Relaxed structures from a DFT study of the gas-phase reaction MoH2Cp2 + C6H5OH → MoH(OC6H5)Cp2 + H2; second reactant: a molecular model of a phenolic hydroxyl, surface modeled: an oxidised carbon mask, or a resist

They can include metastable forms and fragments. Learned potentials proposed many of the starting structures.

A free molecule (16 C, 16 H, 1 Mo and 1 O atoms, singlet), relaxed in ωB97X-D3(BJ):
34
pbc="F F F"
Mo -0.601 1.066 0.519
C 0.253 1.625 -1.603
H 1.184 1.177 -1.947
C 0.153 2.793 -0.81
H 0.979 3.442 -0.529
C -1.226 2.977 -0.46
H -1.639 3.82 0.091
C -1.952 1.895 -1.049
H -3.032 1.77 -1.032
C -1.027 1.043 -1.747
H -1.263 0.15 -2.322
C -0.755 0.687 2.783
H -0.022 1.058 3.495
C -0.752 -0.598 2.186
H 0.044 -1.334 2.287
C -1.855 -0.711 1.313
H -2.125 -1.59 0.732
C -2.584 0.526 1.396
H -3.53 0.733 0.903
C -1.905 1.399 2.302
H -2.228 2.386 2.627
H 0.432 2.054 1.349
O 1.222 0.093 0.428
C 1.531 -1.029 -0.218
C 2.893 -1.414 -0.243
H 3.613 -0.77 0.268
C 3.3 -2.572 -0.896
H 4.361 -2.841 -0.898
C 2.371 -3.394 -1.547
H 2.694 -4.304 -2.059
C 1.027 -3.026 -1.529
H 0.284 -3.654 -2.032
C 0.605 -1.863 -0.878
H -0.449 -1.589 -0.877

The reactants' complex (16 C, 18 H, 1 Mo and 1 O atoms, singlet), relaxed in ωB97X-D3(BJ):
36
pbc="F F F"
Mo -0.608 1.564 0.835
C -1.083 1.187 -1.353
H -1.482 0.249 -1.734
C -1.826 2.314 -0.873
H -2.911 2.382 -0.826
C -0.908 3.356 -0.514
H -1.157 4.351 -0.151
C 0.402 2.868 -0.788
H 1.33 3.412 -0.63
C 0.294 1.547 -1.3
H 1.126 0.909 -1.596
C -0.744 0.163 2.673
H -0.032 -0.635 2.875
C -0.65 1.498 3.149
H 0.146 1.892 3.776
C -1.768 2.233 2.66
H -1.996 3.273 2.884
C -2.558 1.324 1.881
H -3.507 1.56 1.402
C -1.922 0.04 1.88
H -2.287 -0.874 1.415
H 0.742 2.322 1.46
H 0.642 0.448 0.778
O -0.43 -1.859 -0.324
H -0.215 -0.984 0.061
C 0.673 -2.418 -0.896
C 0.491 -3.585 -1.649
H -0.518 -3.994 -1.748
C 1.585 -4.199 -2.255
H 1.432 -5.11 -2.841
C 2.869 -3.661 -2.123
H 3.724 -4.146 -2.602
C 3.045 -2.501 -1.37
H 4.044 -2.07 -1.252
C 1.958 -1.877 -0.753
H 2.101 -0.976 -0.15
